Relaxed structures from a DFT study of tris(N,N'-diisopropylformamidinato)yttrium adsorbed on bare Cu(111)

They can include metastable forms and reference structures, such as a clean host or a free molecule. Learned potentials proposed many of the starting structures, and made any amorphous part.

The free adsorbate (C21H45N6Y), relaxed in r2SCAN+rVV10:
73
C21H45N6Y
Y 0 0 0
C -2.676 1.444 2.924
C -2.791 0.021 2.39
C -3.958 -0.101 1.412
N -1.557 -0.363 1.736
C -0.989 -1.515 2.043
N 0.061 -1.93 1.357
C 0.771 -3.118 1.785
C 2.112 -2.729 2.404
C 0.971 -4.059 0.603
H -3.599 1.755 3.417
H -1.854 1.525 3.637
H -2.481 2.133 2.099
H -2.976 -0.658 3.239
H -4.899 0.205 1.875
H -3.775 0.536 0.543
H -4.06 -1.129 1.06
H -1.39 -2.13 2.87
H 0.173 -3.639 2.551
H 2.706 -2.175 1.672
H 2.677 -3.61 2.716
H 1.962 -2.084 3.272
H 1.553 -3.557 -0.174
H 0.012 -4.352 0.173
H 1.509 -4.96 0.903
C -0.566 -2.768 -3.131
C -1.7 -1.855 -2.679
C -2.72 -2.626 -1.843
N -1.166 -0.749 -1.91
C -1.534 0.485 -2.204
N -1.156 1.483 -1.425
C -1.436 2.847 -1.826
C -0.147 3.532 -2.276
C -2.079 3.607 -0.672
H -0.947 -3.612 -3.709
H -0.039 -3.162 -2.258
H 0.152 -2.221 -3.745
H -2.21 -1.46 -3.573
H -3.121 -3.48 -2.394
H -2.243 -2.994 -0.931
H -3.547 -1.977 -1.552
H -2.155 0.682 -3.097
H -2.139 2.837 -2.674
H 0.58 3.518 -1.46
H -0.327 4.57 -2.563
H 0.292 3.005 -3.126
H -3.01 3.128 -0.363
H -1.402 3.619 0.186
H -2.294 4.64 -0.951
C 3.348 -1.656 -1.958
C 3.193 -0.146 -1.813
C 2.76 0.485 -3.135
N 2.221 0.153 -0.781
C 2.522 1.03 0.161
N 1.595 1.405 1.024
C 1.962 2.251 2.142
C 1.955 1.438 3.434
C 1.002 3.431 2.237
H 4.073 -1.904 -2.735
H 3.677 -2.104 -1.019
H 2.388 -2.101 -2.231
H 4.168 0.281 -1.526
H 2.685 1.57 -3.036
H 1.775 0.104 -3.418
H 3.465 0.255 -3.936
H 3.544 1.447 0.226
H 2.98 2.64 1.98
H 2.67 0.616 3.376
H 0.961 1.01 3.593
H 2.207 2.06 4.297
H 1.257 4.08 3.077
H -0.018 3.067 2.385
H 1.022 4.023 1.32

A slab (C21Cu108H45N6Y), relaxed in r2SCAN+rVV10 with the first 54 atoms held:
181
Lattice="13.0813 0 0 -6.5407 11.3288 0 0 0 30" pbc="T T F"
Cu 2.907 0 5
Cu 7.267 0 5
Cu 11.628 0 5
Cu 0.727 1.259 5
Cu 5.087 1.259 5
Cu 9.448 1.259 5
Cu -1.454 2.518 5
Cu 2.907 2.518 5
Cu 7.267 2.518 5
Cu 0.727 3.776 5
Cu 5.087 3.776 5
Cu 9.448 3.776 5
Cu -1.454 5.035 5
Cu 2.907 5.035 5
Cu 7.267 5.035 5
Cu -3.634 6.294 5
Cu 0.727 6.294 5
Cu 5.087 6.294 5
Cu -1.454 7.553 5
Cu 2.907 7.553 5
Cu 7.267 7.553 5
Cu -3.634 8.811 5
Cu 0.727 8.811 5
Cu 5.087 8.811 5
Cu -5.814 10.07 5
Cu -1.454 10.07 5
Cu 2.907 10.07 5
Cu 1.454 0 7.056
Cu 5.814 0 7.056
Cu 10.174 0 7.056
Cu -0.727 1.259 7.056
Cu 3.634 1.259 7.056
Cu 7.994 1.259 7.056
Cu 1.454 2.518 7.056
Cu 5.814 2.518 7.056
Cu 10.174 2.518 7.056
Cu -0.727 3.776 7.056
Cu 3.634 3.776 7.056
Cu 7.994 3.776 7.056
Cu -2.907 5.035 7.056
Cu 1.454 5.035 7.056
Cu 5.814 5.035 7.056
Cu -0.727 6.294 7.056
Cu 3.634 6.294 7.056
Cu 7.994 6.294 7.056
Cu -2.907 7.553 7.056
Cu 1.454 7.553 7.056
Cu 5.814 7.553 7.056
Cu -5.087 8.811 7.056
Cu -0.727 8.811 7.056
Cu 3.634 8.811 7.056
Cu -2.907 10.07 7.056
Cu 1.454 10.07 7.056
Cu 5.814 10.07 7.056
Cu 2.172 1.246 9.1
Cu 6.534 1.245 9.099
Cu 10.892 1.245 9.101
Cu -0.006 2.504 9.104
Cu 4.356 2.504 9.098
Cu 8.712 2.501 9.1
Cu 2.173 3.765 9.103
Cu 6.534 3.762 9.101
Cu 10.891 3.763 9.095
Cu -0.01 5.023 9.097
Cu 4.354 5.022 9.104
Cu 8.713 5.018 9.098
Cu -2.188 6.281 9.103
Cu 2.176 6.282 9.097
Cu 6.534 6.28 9.101
Cu -0.009 7.54 9.103
Cu 4.355 7.537 9.099
Cu 8.712 7.539 9.1
Cu -2.188 8.798 9.103
Cu 2.176 8.797 9.098
Cu 6.532 8.795 9.097
Cu -4.368 10.059 9.097
Cu -0.007 10.059 9.098
Cu 4.353 10.052 9.097
Cu -2.187 11.319 9.095
Cu 2.173 11.314 9.101
Cu 6.534 11.315 9.101
Cu 0.72 1.237 11.134
Cu 5.077 1.24 11.144
Cu 9.432 1.238 11.145
Cu 2.903 2.502 11.13
Cu 7.254 2.494 11.142
Cu 11.609 2.5 11.131
Cu 0.716 3.765 11.14
Cu 5.079 3.756 11.141
Cu 9.435 3.75 11.138
Cu -1.464 5.004 11.137
Cu 2.899 5.023 11.146
Cu 7.254 5.014 11.14
Cu 0.723 6.269 11.127
Cu 5.079 6.276 11.143
Cu 9.429 6.27 11.131
Cu -1.469 7.533 11.138
Cu 2.9 7.534 11.141
Cu 7.255 7.53 11.147
Cu -3.652 8.792 11.138
Cu 0.724 8.799 11.126
Cu 5.077 8.788 11.141
Cu 7.256 10.039 11.129
Cu -1.463 10.06 11.131
Cu 2.897 10.05 11.142
Cu -3.636 11.305 11.133
Cu 0.717 11.313 11.143
Cu 5.067 11.302 11.127
H 0.681 1.277 13.057
H -1.385 7.397 13.069
H 2.856 5.657 13.691
H 2.475 2.796 13.774
H 9.673 2.908 13.787
H 4.359 3.672 13.818
H 8.138 4.867 13.765
H -3.116 5.85 13.826
H 0.261 9.052 13.832
H 0.938 7.414 13.911
H 5.594 10.965 13.874
H 11.479 1.279 13.997
H -2.221 9.407 14.139
H -5.002 10.578 14.083
C 0.546 1.167 14.18
C -1.203 7.502 14.185
C 0.187 8.085 14.339
H 2.631 0.592 14.439
C 12.24 0.597 14.387
H 7.336 3.448 14.413
H 5.175 5.122 14.377
C 1.733 3.192 14.49
C -2.351 5.46 14.519
H -3.28 8.051 14.539
C 1.631 0.194 14.63
C 8.14 4.163 14.603
C 4.358 4.432 14.605
C 3.043 5.202 14.689
C -2.278 8.461 14.686
N 0.651 2.476 14.772
C 9.463 3.418 14.751
N -1.269 6.187 14.772
N 1.898 4.376 15.05
N 10.595 4.274 15.083
H 3.927 7.046 15.398
H 0.422 8.238 15.396
H 12.048 0.437 15.451
H 7.91 4.715 15.52
H 8.595 1.603 15.555
H 4.57 3.942 15.56
C 3.167 6.326 15.707
H -4.999 11.316 15.7
C 9.336 2.355 15.834
H 2.221 6.854 15.827
H -2.143 8.665 15.752
Y -0.288 4.342 15.945
H 10.289 1.851 16.002
H 3.451 5.915 16.68
H 9.026 2.819 16.774
H 2.307 1.91 17.218
H -2.822 6.816 17.332
H -0.54 8.018 17.336
H 0.046 0.682 17.358
N 0.149 3.287 18.006
N -0.65 5.413 18.013
C 2.242 2.069 18.297
C 0.026 0.888 18.43
C -2.698 6.673 18.408
C -0.456 7.814 18.405
H 2.784 2.986 18.535
H 0.603 7.714 18.65
H 12.064 0.967 18.741
C 0.776 2.185 18.71
C -0.225 4.357 18.681
H -3.244 5.772 18.692
C -1.214 6.534 18.74
H 2.731 1.233 18.802
H -3.142 7.527 18.926
H -0.863 8.668 18.95
H 0.485 0.045 18.95
H 0.734 2.385 19.793
H -0.182 4.37 19.786
H -1.115 6.344 19.821

A slab (C21Cu108H45N6Y), relaxed in r2SCAN+rVV10 with the first 54 atoms held:
181
Lattice="13.0813 0 0 -6.5407 11.3288 0 0 0 30" pbc="T T F"
Cu 2.907 0 5
Cu 7.267 0 5
Cu 11.628 0 5
Cu 0.727 1.259 5
Cu 5.087 1.259 5
Cu 9.448 1.259 5
Cu -1.454 2.518 5
Cu 2.907 2.518 5
Cu 7.267 2.518 5
Cu 0.727 3.776 5
Cu 5.087 3.776 5
Cu 9.448 3.776 5
Cu -1.454 5.035 5
Cu 2.907 5.035 5
Cu 7.267 5.035 5
Cu -3.634 6.294 5
Cu 0.727 6.294 5
Cu 5.087 6.294 5
Cu -1.454 7.553 5
Cu 2.907 7.553 5
Cu 7.267 7.553 5
Cu -3.634 8.811 5
Cu 0.727 8.811 5
Cu 5.087 8.811 5
Cu -5.814 10.07 5
Cu -1.454 10.07 5
Cu 2.907 10.07 5
Cu 1.454 0 7.056
Cu 5.814 0 7.056
Cu 10.174 0 7.056
Cu -0.727 1.259 7.056
Cu 3.634 1.259 7.056
Cu 7.994 1.259 7.056
Cu 1.454 2.518 7.056
Cu 5.814 2.518 7.056
Cu 10.174 2.518 7.056
Cu -0.727 3.776 7.056
Cu 3.634 3.776 7.056
Cu 7.994 3.776 7.056
Cu -2.907 5.035 7.056
Cu 1.454 5.035 7.056
Cu 5.814 5.035 7.056
Cu -0.727 6.294 7.056
Cu 3.634 6.294 7.056
Cu 7.994 6.294 7.056
Cu -2.907 7.553 7.056
Cu 1.454 7.553 7.056
Cu 5.814 7.553 7.056
Cu -5.087 8.811 7.056
Cu -0.727 8.811 7.056
Cu 3.634 8.811 7.056
Cu -2.907 10.07 7.056
Cu 1.454 10.07 7.056
Cu 5.814 10.07 7.056
Cu 6.534 1.247 9.102
Cu 10.894 1.248 9.099
Cu 2.173 1.251 9.095
Cu -0.006 2.51 9.096
Cu 4.354 2.506 9.107
Cu 8.713 2.508 9.098
Cu 2.172 3.765 9.101
Cu 6.53 3.767 9.1
Cu 10.893 3.765 9.1
Cu -0.009 5.022 9.102
Cu 4.352 5.022 9.103
Cu 8.709 5.023 9.095
Cu -2.189 6.28 9.101
Cu 2.171 6.28 9.102
Cu 6.531 6.279 9.098
Cu -0.005 7.537 9.102
Cu 4.353 7.538 9.1
Cu 8.713 7.538 9.101
Cu -2.185 8.797 9.102
Cu 2.172 8.793 9.098
Cu 6.534 8.796 9.096
Cu -4.365 10.055 9.099
Cu -0.004 10.054 9.098
Cu 4.355 10.057 9.097
Cu -2.184 11.316 9.1
Cu 2.173 11.318 9.101
Cu 6.537 11.319 9.092
Cu 0.712 1.245 11.132
Cu 5.077 1.239 11.148
Cu 9.439 1.249 11.121
Cu 2.893 2.504 11.141
Cu 7.248 2.508 11.13
Cu 11.624 2.506 11.135
Cu 0.716 3.759 11.146
Cu 9.437 3.768 11.134
Cu -1.463 5.015 11.147
Cu 2.896 5.016 11.143
Cu 7.256 5.019 11.144
Cu 5.076 6.273 11.146
Cu 9.437 6.267 11.138
Cu -1.456 7.522 11.134
Cu 2.898 7.529 11.141
Cu 7.251 7.529 11.137
Cu -3.644 8.784 11.127
Cu 0.716 8.792 11.146
Cu 5.08 8.787 11.136
Cu 2.898 10.04 11.118
Cu -1.455 10.055 11.136
Cu 7.249 10.051 11.123
Cu -3.644 11.323 11.116
Cu 0.71 11.305 11.137
Cu 5.085 11.309 11.124
Cu 5.075 3.763 11.151
Cu 0.717 6.27 11.15
H 9.171 1.195 13.015
H -3.317 8.931 13.027
H 3.242 1.899 13.749
H 2.553 8.238 13.713
H 3.087 10.247 13.732
H -3.776 11.228 13.661
H 5.214 3.336 13.754
H 7.304 2.658 13.875
H 0.597 6.781 13.902
H -1.45 7.498 13.942
H -5.235 10.251 13.898
H 4.544 11.236 13.924
C 9.23 0.995 14.13
C -3.38 9.167 14.134
H 10.88 2.376 14.219
H 8.05 7.79 14.259
C -4.215 10.423 14.255
C 3.527 11.074 14.293
C 7.002 1.736 14.408
C -1.153 8.436 14.447
N 7.882 0.767 14.605
C 3.464 2.495 14.638
H 9.329 3.127 14.588
H 2.865 3.407 14.583
H 2.98 6.779 14.609
C 2.378 7.69 14.643
N -2.035 9.411 14.608
C 9.921 2.219 14.722
C 4.94 2.832 14.703
H -3.481 7.052 14.665
N 5.754 1.625 14.834
C 0.909 7.352 14.797
C -4.075 7.964 14.764
N 0.091 8.561 14.88
H -4.262 10.76 15.294
H 3.581 10.777 15.343
H 3.156 1.928 15.521
H 2.725 8.306 15.477
H 4.649 4.721 15.728
Y -0.355 10.766 15.68
H 10.107 2.083 15.789
C 5.23 3.802 15.846
H -4.269 8.137 15.824
H 6.289 4.066 15.878
H 1.269 5.555 15.959
C 0.677 6.471 16.023
H -0.376 6.198 16.114
H 4.967 3.344 16.803
H 0.966 7.009 16.931
H 8.156 2.435 17.084
H 9.781 0.385 17.178
H -2.351 7.822 17.154
H -3.967 9.882 17.167
N 7.159 0.043 17.756
N -1.349 10.227 17.763
C 9.545 0.288 18.237
C 8.022 2.294 18.158
C -2.227 7.996 18.225
C -3.742 10.01 18.226
H 7.035 2.674 18.425
C -0.37 10.812 18.425
C 8.14 0.811 18.503
H -1.244 7.62 18.514
C -2.342 9.488 18.523
H 3.083 10.562 18.507
H -3.817 11.073 18.462
H 8.777 2.884 18.683
H 10.289 0.851 18.806
H -2.99 7.425 18.76
H -4.494 9.47 18.804
H -0.378 10.832 19.531
H 7.93 0.693 19.579
H -2.142 9.639 19.597

A slab (C21Cu108H45N6Y), relaxed in r2SCAN+rVV10 with the first 54 atoms held:
181
Lattice="13.0813 0 0 -6.5407 11.3288 0 0 0 30" pbc="T T F"
Cu 2.907 0 5
Cu 7.267 0 5
Cu 11.628 0 5
Cu 0.727 1.259 5
Cu 5.087 1.259 5
Cu 9.448 1.259 5
Cu -1.454 2.518 5
Cu 2.907 2.518 5
Cu 7.267 2.518 5
Cu 0.727 3.776 5
Cu 5.087 3.776 5
Cu 9.448 3.776 5
Cu -1.454 5.035 5
Cu 2.907 5.035 5
Cu 7.267 5.035 5
Cu -3.634 6.294 5
Cu 0.727 6.294 5
Cu 5.087 6.294 5
Cu -1.454 7.553 5
Cu 2.907 7.553 5
Cu 7.267 7.553 5
Cu -3.634 8.811 5
Cu 0.727 8.811 5
Cu 5.087 8.811 5
Cu -5.814 10.07 5
Cu -1.454 10.07 5
Cu 2.907 10.07 5
Cu 1.454 0 7.056
Cu 5.814 0 7.056
Cu 10.174 0 7.056
Cu -0.727 1.259 7.056
Cu 3.634 1.259 7.056
Cu 7.994 1.259 7.056
Cu 1.454 2.518 7.056
Cu 5.814 2.518 7.056
Cu 10.174 2.518 7.056
Cu -0.727 3.776 7.056
Cu 3.634 3.776 7.056
Cu 7.994 3.776 7.056
Cu -2.907 5.035 7.056
Cu 1.454 5.035 7.056
Cu 5.814 5.035 7.056
Cu -0.727 6.294 7.056
Cu 3.634 6.294 7.056
Cu 7.994 6.294 7.056
Cu -2.907 7.553 7.056
Cu 1.454 7.553 7.056
Cu 5.814 7.553 7.056
Cu -5.087 8.811 7.056
Cu -0.727 8.811 7.056
Cu 3.634 8.811 7.056
Cu -2.907 10.07 7.056
Cu 1.454 10.07 7.056
Cu 5.814 10.07 7.056
Cu 2.172 1.245 9.097
Cu 6.532 1.244 9.101
Cu 10.892 1.245 9.101
Cu -0.01 2.502 9.103
Cu 4.353 2.503 9.099
Cu 8.712 2.501 9.098
Cu 2.175 3.764 9.103
Cu 6.535 3.76 9.095
Cu 10.895 3.762 9.105
Cu -0.002 5.024 9.1
Cu 4.353 5.021 9.102
Cu 8.715 5.024 9.098
Cu -2.187 6.281 9.101
Cu 2.175 6.28 9.105
Cu 6.536 6.28 9.096
Cu -0.003 7.541 9.098
Cu 4.354 7.54 9.099
Cu 8.713 7.542 9.098
Cu -2.187 8.8 9.099
Cu 2.171 8.801 9.098
Cu 6.531 8.801 9.098
Cu -4.371 10.061 9.097
Cu -0.007 10.057 9.103
Cu 4.351 10.055 9.097
Cu -2.188 11.316 9.1
Cu 2.171 11.313 9.099
Cu 6.531 11.316 9.1
Cu 0.721 1.234 11.137
Cu 5.078 1.237 11.143
Cu 9.428 1.232 11.136
Cu 2.898 2.489 11.133
Cu 7.256 2.496 11.146
Cu 11.613 2.487 11.145
Cu 5.084 3.749 11.129
Cu 0.713 3.753 11.134
Cu 9.431 3.752 11.127
Cu -1.453 5.015 11.134
Cu 2.897 5.016 11.139
Cu 7.25 5.012 11.132
Cu 0.711 6.28 11.147
Cu 5.083 6.28 11.128
Cu 9.435 6.277 11.127
Cu -1.454 7.541 11.129
Cu 2.896 7.545 11.132
Cu 7.249 7.539 11.131
Cu -3.646 8.805 11.125
Cu 0.719 8.794 11.148
Cu 5.075 8.794 11.146
Cu -1.463 10.055 11.139
Cu 2.896 10.052 11.143
Cu 7.255 10.05 11.142
Cu -3.644 11.31 11.143
Cu 0.715 11.31 11.144
Cu 5.076 11.298 11.134
H 2.81 5.122 13.07
H -3.471 6.446 13.062
H 11.349 2.249 13.221
H 9.894 4.099 13.623
H 3.85 3.154 13.916
H -3.851 8.691 13.941
H 5.107 5.267 13.97
H 4.316 6.835 13.965
H -2.131 8.271 14.044
H 1.288 9.592 13.982
H 0.523 1.937 14.078
H 7.481 6.85 14.142
C 2.98 5.108 14.194
C -3.459 6.581 14.185
H 12.684 0.453 14.325
C 11.485 2.248 14.337
C -2.424 4.46 14.342
H -0.446 9.643 14.302
H 2.159 3.126 14.438
C 4.295 5.843 14.424
C -3.125 8.037 14.432
H 10.19 0.523 14.502
H 7.976 5.182 14.453
C -0.312 1.499 14.629
C 3.112 3.642 14.56
H 9.345 2.064 14.681
N -2.426 5.725 14.722
C 8.218 6.228 14.662
C 0.538 9.808 14.748
N -1.5 3.623 14.789
N 1.805 5.682 14.8
C 10.269 1.532 14.917
H 2.652 7.613 14.936
H 0.621 10.866 15.012
C 1.772 6.974 15.092
H 4.502 5.947 15.493
H -3.137 8.255 15.503
H 3.438 3.532 15.597
N 0.678 7.501 15.616
H -0.085 1.537 15.698
H 8.121 6.397 15.737
Y -0.346 5.397 15.873
H 10.357 1.462 16.005
C 0.735 8.916 15.973
H 1.731 9.135 16.389
H -1.304 8.997 16.668
H 9.194 4.593 17.012
C -0.301 9.203 17.048
H 2.142 2.503 17.069
H 3.206 4.925 17.314
H -3.469 7.137 17.375
H -0.262 10.249 17.358
N 0.617 4.573 17.872
N -1.502 5.405 17.922
H -0.136 8.571 17.923
C 1.964 2.547 18.145
C 9.33 4.468 18.088
H 9.719 3.463 18.264
H 1.084 1.939 18.364
C 2.984 4.847 18.379
C -3.333 6.926 18.438
C -0.496 4.817 18.539
C 1.739 3.991 18.587
H 8.356 4.555 18.576
C -2.774 5.52 18.61
H 2.824 2.107 18.654
H 2.823 5.856 18.761
H -2.647 7.671 18.844
H 3.85 4.415 18.885
H 8.782 7.03 18.935
H -0.583 4.532 19.604
H 1.505 3.983 19.663
H -2.613 5.338 19.685

The free adsorbate (C21H45N6Y), relaxed in r2SCAN+rVV10:
73
C21H45N6Y
Y -0.005 -0.004 -0.001
C -0.819 3.775 -1.724
C -1.255 2.482 -2.403
C -0.341 2.151 -3.581
N -1.242 1.393 -1.447
C -2.304 0.615 -1.334
N -2.252 -0.456 -0.562
C -3.457 -1.225 -0.33
C -3.976 -0.969 1.084
C -3.176 -2.708 -0.545
H -0.822 4.61 -2.428
H -1.48 4.019 -0.891
H 0.196 3.663 -1.332
H -2.28 2.615 -2.784
H -0.314 2.968 -4.305
H 0.675 1.974 -3.218
H -0.679 1.246 -4.088
H -3.231 0.857 -1.886
H -4.232 -0.907 -1.046
H -3.208 -1.245 1.812
H -4.875 -1.553 1.29
H -4.207 0.088 1.223
H -2.4 -3.041 0.148
H -2.826 -2.893 -1.562
H -4.071 -3.308 -0.369
C 0.772 -3.783 -1.702
C 1.198 -2.504 -2.414
C 0.268 -2.199 -3.586
N 1.196 -1.395 -1.481
C 2.257 -0.613 -1.4
N 2.216 0.47 -0.644
C 3.422 1.248 -0.445
C 3.952 1.035 0.971
C 3.138 2.723 -0.702
H 0.762 -4.632 -2.39
H -0.235 -3.662 -1.296
H 1.447 -4.012 -0.876
H 2.218 -2.644 -2.806
H 0.234 -3.03 -4.294
H -0.745 -2.019 -3.214
H 0.596 -1.302 -4.115
H 3.176 -0.863 -1.962
H 4.191 0.909 -1.159
H 3.187 1.328 1.696
H 4.85 1.629 1.154
H 4.189 -0.017 1.14
H 2.776 2.878 -1.72
H 2.37 3.077 -0.01
H 4.035 3.328 -0.555
C -0.228 -3.487 2.382
C 0.664 -2.316 2.779
C 2.131 -2.629 2.492
N 0.263 -1.123 2.06
C 0.052 -0.003 2.727
N -0.187 1.116 2.067
C -0.559 2.311 2.797
C -2.04 2.613 2.579
C 0.306 3.484 2.349
H 0.059 -4.398 2.913
H -1.274 -3.271 2.603
H -0.137 -3.675 1.309
H 0.55 -2.141 3.861
H 2.77 -1.805 2.813
H 2.273 -2.765 1.416
H 2.451 -3.54 3.003
H 0.075 -0.001 3.833
H -0.392 2.143 3.873
H -2.658 1.786 2.933
H -2.234 2.746 1.511
H -2.341 3.524 3.102
H 0.04 4.397 2.886
H 0.161 3.663 1.281
H 1.363 3.275 2.52

A slab (C21Cu108H45N6Y), relaxed in rev-vdW-DF2 with the first 54 atoms held:
181
Lattice="13.2553 0 0 -6.6277 11.4794 0 0 0 30.399" pbc="T T F"
Cu 2.946 0 5.066
Cu 7.364 0 5.066
Cu 11.783 0 5.066
Cu 0.737 1.276 5.066
Cu 5.155 1.276 5.066
Cu 9.574 1.276 5.066
Cu -1.473 2.551 5.066
Cu 2.946 2.551 5.066
Cu 7.364 2.551 5.066
Cu 0.737 3.826 5.066
Cu 5.155 3.826 5.066
Cu 9.574 3.826 5.066
Cu -1.473 5.102 5.066
Cu 2.946 5.102 5.066
Cu 7.364 5.102 5.066
Cu -3.682 6.378 5.066
Cu 0.737 6.378 5.066
Cu 5.155 6.378 5.066
Cu -1.473 7.654 5.066
Cu 2.946 7.654 5.066
Cu 7.364 7.654 5.066
Cu -3.682 8.928 5.066
Cu 0.737 8.928 5.066
Cu 5.155 8.928 5.066
Cu -5.891 10.204 5.066
Cu -1.473 10.204 5.066
Cu 2.946 10.204 5.066
Cu 1.473 0 7.15
Cu 5.891 0 7.15
Cu 10.309 0 7.15
Cu -0.737 1.276 7.15
Cu 3.682 1.276 7.15
Cu 8.1 1.276 7.15
Cu 1.473 2.551 7.15
Cu 5.891 2.551 7.15
Cu 10.309 2.551 7.15
Cu -0.737 3.826 7.15
Cu 3.682 3.826 7.15
Cu 8.1 3.826 7.15
Cu -2.946 5.102 7.15
Cu 1.473 5.102 7.15
Cu 5.891 5.102 7.15
Cu -0.737 6.378 7.15
Cu 3.682 6.378 7.15
Cu 8.1 6.378 7.15
Cu -2.946 7.654 7.15
Cu 1.473 7.654 7.15
Cu 5.891 7.654 7.15
Cu -5.155 8.928 7.15
Cu -0.737 8.928 7.15
Cu 3.682 8.928 7.15
Cu -2.946 10.204 7.15
Cu 1.473 10.204 7.15
Cu 5.891 10.204 7.15
Cu 2.197 1.258 9.22
Cu 6.617 1.257 9.22
Cu 11.034 1.257 9.218
Cu -0.01 2.532 9.223
Cu 4.411 2.533 9.217
Cu 8.825 2.53 9.22
Cu 2.199 3.81 9.22
Cu 6.618 3.808 9.22
Cu 11.032 3.809 9.213
Cu -0.012 5.085 9.216
Cu 4.409 5.084 9.221
Cu 8.825 5.081 9.217
Cu -2.22 6.36 9.222
Cu 2.202 6.361 9.216
Cu 6.618 6.359 9.22
Cu -0.012 7.635 9.221
Cu 4.41 7.633 9.22
Cu 8.825 7.635 9.219
Cu -2.219 8.91 9.223
Cu 2.202 8.909 9.217
Cu 6.616 8.908 9.218
Cu -4.428 10.188 9.216
Cu -0.01 10.188 9.217
Cu 4.407 10.181 9.216
Cu -2.219 11.465 9.215
Cu 2.199 11.46 9.222
Cu 6.618 11.462 9.22
Cu 0.723 1.247 11.289
Cu 5.139 1.25 11.295
Cu 9.553 1.248 11.296
Cu 2.935 2.527 11.281
Cu 7.346 2.522 11.294
Cu 11.758 2.526 11.279
Cu 0.721 3.807 11.289
Cu 5.14 3.798 11.289
Cu 9.555 3.795 11.287
Cu -1.489 5.064 11.285
Cu 2.933 5.08 11.291
Cu 7.346 5.073 11.289
Cu 0.728 6.345 11.277
Cu 9.55 6.346 11.281
Cu 5.141 6.351 11.294
Cu -1.492 7.624 11.29
Cu 2.933 7.625 11.293
Cu 7.347 7.623 11.297
Cu -3.704 8.901 11.286
Cu 0.727 8.908 11.273
Cu 5.139 8.898 11.292
Cu -1.488 10.184 11.282
Cu 2.93 10.176 11.292
Cu 7.349 10.168 11.28
Cu -3.692 11.449 11.284
Cu 5.131 11.445 11.272
Cu 0.721 11.455 11.294
H 0.595 1.323 13.296
H -1.403 7.421 13.295
H 2.422 2.843 14.054
H 9.707 2.922 14.138
H 4.293 3.777 14.057
H 8.204 4.912 14.062
H 2.801 5.781 14.065
H -3.205 5.892 14.09
H 0.28 9.051 14.079
H 5.562 11.17 14.122
H 11.547 1.353 14.22
H 0.922 7.388 14.166
C 0.449 1.219 14.424
C -1.23 7.526 14.418
H -2.21 9.465 14.367
H -5.2 10.759 14.351
C 12.303 0.664 14.627
C 0.176 8.08 14.589
H 2.537 0.622 14.715
H 5.126 5.181 14.734
C 1.664 3.242 14.761
H 7.378 3.529 14.789
C -2.433 5.499 14.784
H -3.31 8.123 14.761
C 1.522 0.234 14.896
C 8.206 4.239 14.935
C 4.295 4.48 14.905
C -2.291 8.512 14.916
N 0.563 2.534 15.017
C 2.983 5.259 15.037
N -1.329 6.211 15.015
C 9.522 3.471 15.092
N 1.824 4.423 15.344
N 10.678 4.321 15.376
H 12.1 0.518 15.699
H 0.404 8.228 15.656
H 4.497 3.913 15.829
H 8.001 4.838 15.838
H 3.898 7.049 15.874
H 1.416 0.034 15.974
H 8.614 1.704 15.983
H -2.158 8.713 15.99
C 3.114 6.32 16.129
C 9.395 2.443 16.215
Y -0.37 4.38 16.232
H 2.17 6.864 16.27
H 10.342 1.907 16.371
H 3.378 5.841 17.086
H 9.13 2.948 17.158
H 2.203 1.891 17.532
H -2.865 6.943 17.614
H -0.524 8.096 17.636
H -0.11 0.68 17.677
N 0.043 3.316 18.304
N -0.718 5.467 18.304
C 2.124 2.064 18.616
C -2.74 6.788 18.697
C -0.455 7.87 18.71
C -0.124 0.912 18.752
H 2.678 2.985 18.852
C 0.651 2.203 19.018
C -0.314 4.4 18.978
H -3.313 5.893 18.978
C -1.256 6.607 19.03
H 0.606 7.735 18.964
H 12.083 1.015 19.065
H 2.603 1.224 19.14
H -3.164 7.655 19.226
H 0.323 0.064 19.292
H -0.842 8.737 19.268
H 0.609 2.414 20.108
H -0.273 4.414 20.091
H -1.167 6.409 20.12
